Relaxed structures: Nb2Pd

Films of Nb2Pd with (101) faces were cut to different thicknesses. Each has the bulk's composition, and bare surfaces. The in-plane lattice was held at the bulk's, and all atoms relaxed.

The (101) surface of Nb2Pd (I4/mcm), 4.0 Å film, relaxed in r2SCAN (VASP):
6
Lattice="5.1902 -0.0021 0 -1.2762 5.0309 0 0 0 15.7759" pbc="T T F"
Pd 4.498 0.206 6.741
Nb 1.913 1.262 6.866
Nb -0.284 3.138 7.292
Nb 1.649 3.875 8.484
Nb 0.728 0.72 8.91
Pd 3.333 1.774 9.035

The (101) surface of Nb2Pd (I4/mcm), 4.0 Å film, relaxed in PBEsol (VASP):
6
Lattice="5.1479 -0.0001 0 -1.2639 4.9903 0 0 0 15.7759" pbc="T T F"
Pd 4.456 0.243 6.737
Nb 1.899 1.277 6.867
Nb -0.31 3.124 7.313
Nb 1.666 3.834 8.463
Nb 0.722 0.69 8.908
Pd 3.312 1.724 9.039

The (101) surface of Nb2Pd (I4/mcm), 6.0 Å film, relaxed in r2SCAN (VASP):
9
Lattice="5.1902 -0.0021 0 -1.2762 5.0309 0 0 0 17.7613" pbc="T T F"
Pd 4.496 0.384 6.638
Nb 1.817 1.158 6.879
Nb -0.352 3.314 7.496
Nb 1.938 3.858 8.587
Pd 3.35 1.578 8.881
Nb 0.717 0.771 9.174
Nb -0.525 3.449 10.266
Nb 2.043 5.02 10.882
Pd 1.911 2.396 11.123

The (101) surface of Nb2Pd (I4/mcm), 6.0 Å film, relaxed in PBEsol (VASP):
9
Lattice="5.1479 -0.0001 0 -1.2639 4.9903 0 0 0 17.7613" pbc="T T F"
Pd 4.45 0.413 6.674
Nb 1.798 1.158 6.882
Nb -0.353 3.283 7.497
Nb 1.92 3.818 8.572
Pd 3.316 1.558 8.881
Nb 0.703 0.759 9.19
Nb -0.522 3.414 10.264
Nb 2.038 4.978 10.879
Pd 1.929 2.376 11.088

The (101) surface of Nb2Pd (I4/mcm), 7.9 Å film, relaxed in r2SCAN (VASP):
12
Lattice="5.1902 -0.0021 0 -1.2762 5.0309 0 0 0 19.7466" pbc="T T F"
Pd 4.357 0.306 6.686
Nb 1.66 1.375 6.815
Nb -0.434 3.261 7.399
Nb 1.709 3.901 8.615
Pd 3.276 1.613 8.807
Nb 0.625 0.739 9.133
Nb -0.533 3.227 10.613
Pd 2.006 2.351 10.94
Nb 3.573 0.063 11.132
Nb 0.526 0.705 12.348
Nb 3.622 2.589 12.932
Pd 0.925 3.658 13.06

The (101) surface of Nb2Pd (I4/mcm), 7.9 Å film, relaxed in PBEsol (VASP):
12
Lattice="5.1479 -0.0001 0 -1.2639 4.9903 0 0 0 19.7466" pbc="T T F"
Pd 4.343 0.353 6.729
Nb 1.675 1.394 6.829
Nb -0.44 3.242 7.414
Nb 1.72 3.859 8.61
Pd 3.254 1.582 8.83
Nb 0.625 0.727 9.16
Nb -0.533 3.208 10.587
Pd 1.987 2.352 10.917
Nb 3.52 0.075 11.136
Nb 0.533 0.693 12.332
Nb 3.565 2.541 12.917
Pd 0.897 3.582 13.018

The (101) surface of Nb2Pd (I4/mcm), 9.9 Å film, relaxed in r2SCAN (VASP):
15
Lattice="5.1902 -0.0021 0 -1.2762 5.0309 0 0 0 21.7319" pbc="T T F"
Pd 4.372 0.358 6.642
Nb 1.652 1.277 6.834
Nb -0.39 3.32 7.497
Nb 1.834 3.924 8.548
Pd 3.297 1.582 8.81
Nb 0.653 0.75 9.17
Nb -0.536 3.311 10.471
Pd 2.022 2.502 10.866
Nb 3.434 0.221 11.261
Nb 0.661 0.745 12.562
Pd 0.818 3.511 12.922
Nb 3.447 2.669 13.184
Nb 3.407 0.365 14.235
Nb 0.926 1.842 14.898
Pd -0.633 4.254 15.09

The (101) surface of Nb2Pd (I4/mcm), 9.9 Å film, relaxed in PBEsol (VASP):
15
Lattice="5.1479 -0.0001 0 -1.2639 4.9903 0 0 0 21.7319" pbc="T T F"
Pd 4.342 0.466 6.693
Nb 1.67 1.292 6.865
Nb -0.458 3.344 7.534
Nb 1.82 3.832 8.503
Pd 3.264 1.518 8.865
Nb 0.643 0.748 9.216
Nb -0.559 3.27 10.472
Pd 2.005 2.481 10.866
Nb 3.4 0.189 11.26
Nb 0.66 0.735 12.516
Pd 0.763 3.465 12.867
Nb 3.361 2.633 13.229
Nb 3.447 0.305 14.198
Nb 0.935 1.864 14.867
Pd -0.522 4.252 15.039
